Relaxed surfaces of Se3GaIn (P31c)

Miller indices refer to the conventional cell with roughly a = 10.4 Å, c = 19.7 Å. A slab's termination, or an adsorbate's site, needn't be the most stable one. Unless it was free, the lattice is the bulk crystal's, which may come from another functional.

A (0001) slab (14 Ga, 14 In and 42 Se atoms), relaxed in r2SCAN+rVV10 with the first 28 atoms held:
70
Lattice="10.3538 0 0 -5.1769 8.9667 0 0 0 30.7371" pbc="T T F"
In 0 0 12.232
In 6.634 1.274 12.266
In 2.963 2.585 12.266
In -0.742 3.845 12.283
In 5.934 5.108 12.266
In 2.218 6.401 12.283
In -1.476 7.687 12.283
Se 2.212 0.454 13.627
Se 8.855 1.689 13.627
Se 4.464 6.825 13.627
Se 5.177 2.989 13.671
Se 1.472 4.272 13.674
Se -2.214 5.556 13.674
Se 0.742 8.106 13.674
Se 5.917 0.867 17.077
Se -0.722 2.146 17.109
Se 2.969 3.409 17.077
Se 6.645 4.691 17.077
Se 0 5.978 17.063
Se 3.679 7.268 17.109
Se -2.957 8.519 17.109
Ga 8.129 0.443 18.141
Ga 1.496 1.706 18.141
Ga 5.177 2.989 18.146
Ga -1.483 4.286 18.133
Ga 2.207 5.539 18.133
Ga 5.906 6.818 18.141
Ga -0.723 8.108 18.133
Se 2.221 0.431 7.176
Se 8.87 1.708 7.176
Se 5.177 2.989 7.18
Se 1.477 4.273 7.174
Se -2.214 5.551 7.174
Se 4.439 6.828 7.176
Se 0.738 8.109 7.174
Ga 4.442 0.852 8.238
Ga 0.736 2.138 8.233
Ga 7.395 3.421 8.238
Ga 3.694 4.694 8.238
Ga 0 5.978 8.244
Ga -3.693 7.261 8.233
Ga 2.958 8.535 8.233
Se 4.43 0.853 10.564
Se 0.74 2.146 10.556
Se 7.4 3.41 10.564
Se 3.701 4.703 10.564
Se 0 5.978 10.571
Se -3.688 7.253 10.556
Se 2.948 8.534 10.556
Se 8.131 0.436 20.467
Se 1.489 1.706 20.467
Se 5.177 2.989 20.47
Se -1.483 4.275 20.458
Se 2.217 5.545 20.458
Se 5.91 6.824 20.467
Se -0.733 8.114 20.458
In 0 0 22.169
In 3.698 1.283 22.184
In 7.394 2.562 22.184
In 0.742 3.846 22.17
In 4.439 5.123 22.184
In -2.218 6.401 22.17
In 1.476 7.686 22.17
Se -0.735 2.136 23.541
Se 0 5.978 23.542
Se 3.694 7.262 23.541
Se -2.96 8.535 23.541
Se 5.916 0.851 23.55
Se 2.956 3.418 23.55
Se 6.659 4.698 23.55

A (10-10) slab (28 Ga, 28 In and 84 Se atoms), relaxed in r2SCAN+rVV10 with the first 78 atoms held:
140
Lattice="10.3538 0 0 0 19.7853 0 0 0 33.1805" pbc="T T F"
Ga 3.693 1.045 11.91
Se 3.699 3.385 11.894
Se 6.645 9.883 11.9
Se 6.649 16.372 11.895
Se 1.472 6.479 12.319
Ga 8.87 10.938 12.304
Se 8.876 13.278 12.32
Se 1.468 19.775 12.314
In 9.612 5.088 12.745
In 0.757 14.964 12.732
Ga 7.384 1.045 13.162
Se 7.394 3.385 13.175
Se 2.969 9.883 13.181
Se 2.963 16.372 13.18
Se 5.177 6.476 13.601
Ga 5.177 10.951 13.601
Se 5.177 13.29 13.601
Se 5.177 19.76 13.601
In 2.963 5.072 14.006
In 7.395 14.981 14.025
Ga 0.729 1.054 14.442
Se 0.735 3.388 14.438
Se 9.632 9.914 14.444
Se 9.641 16.325 14.448
Se 8.856 0.022 14.892
Se 8.855 6.432 14.902
Ga 1.496 10.946 14.885
Se 1.496 13.281 14.878
In 6.634 5.072 15.317
In 3.701 14.981 15.31
Ga 4.454 1.045 15.732
Se 4.438 3.385 15.735
Se 5.917 9.883 15.723
Se 5.918 16.372 15.729
Se 2.22 0.022 16.142
Se 2.212 6.432 16.137
Ga 8.129 10.946 16.147
Se 8.123 13.281 16.151
In 0 5.037 16.59
In 0 14.929 16.59
Ga 8.129 1.054 17.033
Se 8.123 3.388 17.03
Se 2.22 9.914 17.038
Se 2.212 16.325 17.044
Ga 4.454 10.938 17.449
Se 4.438 13.278 17.446
Se 5.918 6.479 17.451
Se 5.917 19.775 17.457
In 3.701 5.088 17.87
In 6.634 14.964 17.864
Ga 1.496 1.054 18.296
Se 1.496 3.388 18.303
Se 8.856 9.914 18.289
Se 8.855 16.325 18.279
Se 9.632 0.022 18.737
Se 9.641 6.432 18.732
Ga 0.729 10.946 18.739
Se 0.735 13.281 18.742
In 7.395 5.088 19.156
In 2.963 14.964 19.175
Ga 5.177 1.058 19.579
Se 5.177 3.398 19.579
Se 5.177 9.868 19.579
Se 5.177 16.369 19.579
Se 2.963 6.479 20.001
Ga 7.384 10.938 20.018
Se 7.394 13.278 20.006
Se 2.969 19.775 20
In 0.757 5.072 20.448
In 9.612 14.981 20.436
Ga 8.87 1.045 20.877
Se 8.876 3.385 20.861
Se 1.468 9.883 20.866
Se 1.472 16.372 20.862
Se 6.649 6.479 21.285
Ga 3.693 10.938 21.271
Se 3.699 13.278 21.286
Se 6.645 19.775 21.281
Se 7.041 5.916 6.576
Se 3.146 3.196 7.08
In 5.289 4.487 7.779
Se 10.037 13.166 7.79
Se 0.737 6.514 8.016
Se 7.535 10.017 8.228
Ga 2.882 1.427 8.476
Se 7.258 2.933 8.532
In 8.692 5.936 8.508
Se 0.931 0.178 8.596
Ga 9.401 11.233 8.857
Se 3.448 16.126 8.964
In 1.448 14.578 9.107
Se 3.806 10.111 9.295
Se 5.919 13.428 9.432
Se 4.384 6.16 9.571
Se 4.513 0.091 9.803
Ga 6.641 1.22 9.837
Ga 5.976 11.033 9.762
In 1.897 5.359 9.995
In 7.98 14.719 10.298
Se 10.125 16.178 10.371
Se 10.301 3.527 10.496
Ga 0.16 1.198 10.601
Se 0.095 9.974 10.654
Se 8.021 6.455 10.969
Ga 2.398 10.87 10.998
Se 8.276 0.017 11.112
Se 2.298 13.239 11.214
In 4.397 15.124 11.214
In 5.84 5.089 11.513
In 5.84 14.982 21.668
Se 2.298 3.346 21.966
In 4.397 5.232 21.966
Se 8.276 9.91 22.068
Ga 2.398 0.977 22.182
Se 8.021 16.348 22.212
Se 0.095 0.082 22.526
Ga 0.16 11.09 22.58
Se 10.301 13.42 22.685
Se 10.125 6.285 22.81
In 7.98 4.827 22.883
In 1.897 15.252 23.185
Ga 6.641 11.113 23.343
Ga 5.976 1.141 23.419
Se 4.513 9.984 23.378
Se 4.384 16.053 23.61
Se 5.919 3.536 23.749
Se 3.806 0.219 23.886
In 1.448 4.685 24.074
Se 3.448 6.233 24.217
Ga 9.401 1.34 24.323
Se 0.931 10.071 24.585
Se 7.258 12.826 24.648
Ga 2.882 11.319 24.705
In 8.692 15.829 24.673
Se 7.535 0.125 24.953
Se 0.737 16.406 25.164
Se 10.037 3.273 25.391
In 5.289 14.379 25.401
Se 3.146 13.089 26.101
Se 7.041 15.808 26.604

A (10-12) slab (28 Ga, 28 In and 84 Se atoms), relaxed in r2SCAN+rVV10 with the first 95 atoms held:
140
Lattice="10.3538 0 0 0 26.7033 0 0 0 32.2602" pbc="T T F"
Se 5.912 2.373 11.689
Ga 8.87 12.555 11.697
Se 2.969 24.272 11.93
Ga 8.87 25.642 11.989
In 1.457 4.21 12.169
Se 0 10.627 12.231
In 3.701 17.57 12.185
Se 5.177 15.17 12.315
Se 7.389 5.769 12.475
Se 2.217 1.522 12.623
Ga 2.207 11.714 12.625
Se 5.918 18.882 12.808
Se 9.632 23.447 12.887
Ga 5.177 24.781 12.959
In 8.14 3.33 13.14
In 7.395 16.707 13.137
Se 3.679 9.795 13.219
Se 8.876 14.3 13.257
Se 3.678 4.94 13.39
Se 8.876 0.662 13.572
Ga 5.906 10.861 13.578
Se 9.641 17.987 13.726
Se 5.917 22.564 13.814
Ga 1.496 23.915 13.907
In 4.435 2.496 14.086
Se 7.397 8.955 14.145
In 0.757 15.826 14.084
Se 2.217 13.44 14.205
Se 0 4.099 14.383
Ga 9.631 9.989 14.529
Se 5.177 26.514 14.53
Se 2.963 17.17 14.698
Se 2.22 21.705 14.809
Ga 8.129 23.068 14.842
In 0.757 1.635 15.01
In 4.435 14.99 15.031
Se 0.74 8.048 15.098
Se 5.912 12.593 15.144
Se 6.649 3.24 15.336
Ga 2.952 9.121 15.499
Se 1.496 25.65 15.469
Se 6.649 16.307 15.649
Se 8.856 20.865 15.736
Ga 4.454 22.187 15.801
In 7.395 0.779 15.979
In 8.14 14.131 15.954
Se 4.455 7.213 16.068
Se 9.615 11.72 16.102
Se 2.963 2.378 16.287
Ga 6.673 8.273 16.434
Se 8.123 24.795 16.412
Se 0 15.443 16.597
Se 5.177 19.964 16.661
Ga 0.729 21.327 16.762
In 1.457 13.251 16.925
In 3.701 26.619 16.932
Se 8.146 6.341 16.982
Se 2.946 10.853 17.064
Se 9.641 1.491 17.195
Ga 0 7.414 17.388
Se 4.438 23.923 17.37
Se 3.678 14.538 17.532
Se 1.468 19.11 17.624
Ga 7.384 20.462 17.705
In 5.177 12.37 17.845
In 0 25.721 17.845
Se 1.468 5.48 17.931
Se 6.673 9.998 18.007
Se 5.918 0.665 18.176
Ga 3.693 6.534 18.341
Se 0.735 23.055 18.333
Se 7.389 13.708 18.447
Se 8.146 18.25 18.574
Ga 3.693 19.621 18.633
In 8.878 11.548 18.828
In 6.634 24.892 18.812
Se 5.177 4.605 18.875
Se 0 9.148 18.959
Se 2.212 26.451 19.119
Ga 7.384 5.693 19.269
Se 7.394 22.204 19.267
Se 0.742 12.861 19.452
Se 4.455 17.425 19.531
Ga 0 18.759 19.602
In 2.218 10.685 19.781
In 2.963 24.011 19.784
Se 8.856 3.773 19.863
Se 3.699 8.278 19.9
Se 8.855 25.621 20.034
Ga 0.729 4.84 20.222
Se 3.699 21.344 20.215
Se 4.464 11.965 20.37
Ga 6.673 17.894 20.55
In 5.934 9.804 20.727
In 9.612 23.177 20.729
Se 0.966 2.095 7.577
Se 7.606 1.182 8.315
Ga 2.78 2.493 8.952
Se 3.815 0.303 9.222
Ga 9.726 1.697 9.33
Se 3.332 4.673 9.551
Se 9.765 13.435 9.644
Ga 6.14 0.668 10.068
Se 0.039 26.066 10.11
Se 2.943 12.48 10.378
Ga 1.356 14.415 10.49
Se 9.654 3.632 10.721
Se 1.638 16.671 10.75
Se 6.671 25.126 11.019
Ga 2.235 26.454 11.087
Se 6.665 11.432 11.242
In 5.31 4.889 11.332
Ga 5.043 13.165 11.281
Se 7.506 7.475 20.757
Se 2.21 3.125 20.905
Se 5.197 24.741 21.08
Ga 4.408 4.024 21.213
Se 8.111 11.15 21.376
Se 0.741 6.726 21.616
Se 0.822 18.843 21.665
Se 5.918 2.232 21.763
In 5.746 22.281 21.801
In 9.611 9.076 21.946
Se 1.457 23.677 22.035
Ga 7.811 3.523 22.068
Se 1.536 10.232 22.383
Se 7.147 18.158 22.759
Se 8.218 22.306 22.79
In 2.898 7.959 23.012
In 9.133 19.847 23.033
Se 4.456 5.571 23.059
In 2.234 21.381 23.08
In 6.48 7.15 23.19
Se 5.122 9.382 23.289
Se 4.612 21.364 23.903
In 10.3 6.088 24.049
Se 8.628 4.1 24.125
Se 8.608 8.127 24.294
Se 0.597 20.322 24.767
Se 1.919 7.074 25.271

A (10-13) slab (28 Ga, 28 In and 84 Se atoms), relaxed in r2SCAN+rVV10 with the first 53 atoms held:
140
Lattice="10.3538 0 0 5.1769 33.3926 0 0 0 25.0664" pbc="T T F"
Ga 5.177 8.896 10.699
Ga 11.85 25.42 10.82
In 9.612 32.282 10.782
Se 2.963 1.092 10.889
Se 11.095 17.617 11.014
Se 13.323 23.417 10.973
Se 5.917 6.554 11.096
Se 2.217 12.339 11.055
In 11.811 15.064 11.145
Se 14.791 28.864 11.181
Ga 1.496 7.86 11.456
In 13.317 31.256 11.515
Se 6.649 0.057 11.65
Ga 5.177 24.389 11.584
Se 6.645 22.385 11.732
Se 8.876 11.307 11.814
Se 7.389 16.531 11.755
Se 2.22 5.513 11.9
In 8.14 14.007 11.921
Se 8.123 27.823 11.951
Ga 8.129 6.843 12.204
Ga 8.87 23.336 12.343
In 6.634 30.2 12.292
Se 5.177 32.414 12.407
Se 3.678 15.536 12.487
Se 10.354 21.339 12.483
Se 8.856 4.506 12.641
Se 5.177 10.282 12.584
In 4.435 13.002 12.682
Se 11.85 26.797 12.705
Ga 4.454 5.789 12.968
In 10.354 29.154 13.018
Ga 12.56 22.327 13.085
Se 8.855 31.341 13.142
Se 1.496 9.248 13.332
Se 10.354 14.514 13.292
Se 3.679 20.327 13.285
Se 5.177 3.439 13.368
In 11.111 11.974 13.417
Se 5.177 25.775 13.469
Ga 11.083 4.755 13.739
Ga 5.906 21.301 13.849
In 14.055 28.153 13.819
Se 12.565 30.346 13.874
Se 7.397 19.32 14.026
Se 1.468 2.411 14.143
Se 8.123 8.223 14.086
Se 6.649 13.483 14.055
In 7.395 10.943 14.197
Se 8.876 24.735 14.218
Ga 7.384 3.719 14.49
In 7.395 27.118 14.58
Se 5.918 29.315 14.691
Se 8.669 4.046 6.414
In 9.953 18.985 6.914
Se 12.869 19.311 6.879
Se 4.508 20.655 6.974
Se 1.517 0.797 7.294
Se 4.962 28.603 7.344
Se 3.972 11.597 7.405
Se 5.943 1.886 7.651
Se 8.709 27.573 7.77
In 10.637 3.091 7.855
Se 6.923 4.085 7.911
Se 6.818 16.628 7.887
Se 10.348 10.727 8.178
Ga 7.04 29.173 8.173
Se 2.409 4.523 8.251
Ga 8.563 12.658 8.333
In 6.078 19.119 8.302
Ga 6.077 11.856 8.525
In 3.366 2.18 8.551
Se 3.007 15.426 8.786
Se 12.649 26.405 8.77
Se 14.041 31.983 8.814
Se 6.756 9.478 8.948
Ga 2.379 11.02 9.097
In 12.896 17.962 9.122
Se 8.471 19.88 9.104
Se 9.668 14.5 9.303
Ga 4.469 27.377 9.307
In 7.641 0.772 9.365
Se 7.458 31.045 9.5
Se 2.969 8.594 9.634
Se 6.036 25.458 9.602
In 8.746 17.206 9.688
Ga 10.621 27.795 9.67
In 5.802 33.314 9.827
Ga 8.975 9.828 9.967
Ga 8.46 26.464 10.012
Se 9.588 2.309 10.133
In 5.223 16.056 10.158
Se 11.142 30.066 10.231
Se 9.677 24.294 10.277
Se 9.657 7.507 10.4
Se 5.942 13.329 10.392
Se 4.636 18.735 10.455
Se 8.152 1.415 14.265
Ga 9.621 20.246 14.57
Se 11.277 18.49 14.664
In 3.672 9.815 14.911
Se 2.946 12.341 14.871
Se 12.524 23.734 14.946
Se 4.657 7.073 14.951
Ga 3.758 2.849 15.344
Ga 3.833 15.145 15.531
In 11.1 26.112 15.503
Se 9.613 28.23 15.52
Se 9.631 11.346 15.603
Ga 13.39 19.597 15.612
Ga 10.097 1.713 15.67
Se 10.605 5.953 15.677
In 4.593 24.874 15.84
In 10.297 8.834 15.923
Ga 6.718 18.062 15.911
Se 5.763 22.426 15.959
Ga 10.445 16.807 16.188
Se 13.428 27.008 16.31
In 6.897 8.063 16.435
Se 5.819 10.377 16.387
Se 4.478 17.823 16.426
Ga 7.237 0.917 16.475
In 2.62 6.451 16.524
In 8.101 23.734 16.501
Se 4.853 1.079 16.647
Se 7.237 4.495 16.721
Se 9.25 21.252 16.687
Se 11.934 15.315 16.918
Se 8.218 16.681 16.966
Se 6.698 25.907 17.046
In 11.51 22.508 17.079
Se 2.31 8.924 17.188
Se 13.507 32.355 17.202
Se 0.081 0.037 17.324
Se 3.242 4.093 17.346
Se 8.758 2.792 17.538
Se 13.201 20.751 17.668
Se 10.331 24.701 17.79
Se 8.841 7.945 17.976
Ga 5.47 3.088 18.517
